Relaxed crystal structures

KAlO2 (Ima2), relaxed in HSE06:
{"group": "Ima2", "cell": {"a": 5.599, "b": 7.722, "c": 5.386}, "sites": [["K", "4b", 0.25, 0.6298, 0], ["Al", "4b", 0.25, 0.1267, -0.0123], ["O", "4a", 0, 0, 0.9167], ["O", "4b", 0.25, 0.1852, 0.3035]]}

LiAlO2 (P63mc), relaxed in HSE06:
{"group": "P6_3mc", "cell": {"a": 2.782, "c": 9.646}, "sites": [["Li", "2b", "1/3", "2/3", 0.369], ["Al", "2b", "1/3", "2/3", 0.1108], ["O", "2a", 0, 0, 0.0036], ["O", "2b", "1/3", "2/3", 0.7161]]}

MgBeO2 (Cmc21), relaxed in HSE06:
{"group": "Cmc2_1", "cell": {"a": 2.825, "b": 10.459, "c": 4.589}, "sites": [["Be", "4a", 0, 0.4259, 0], ["Mg", "4a", 0, 0.8243, 0.4619], ["O", "4a", 0, 0.4417, 0.3434], ["O", "4a", 0, 0.828, 0.917]]}
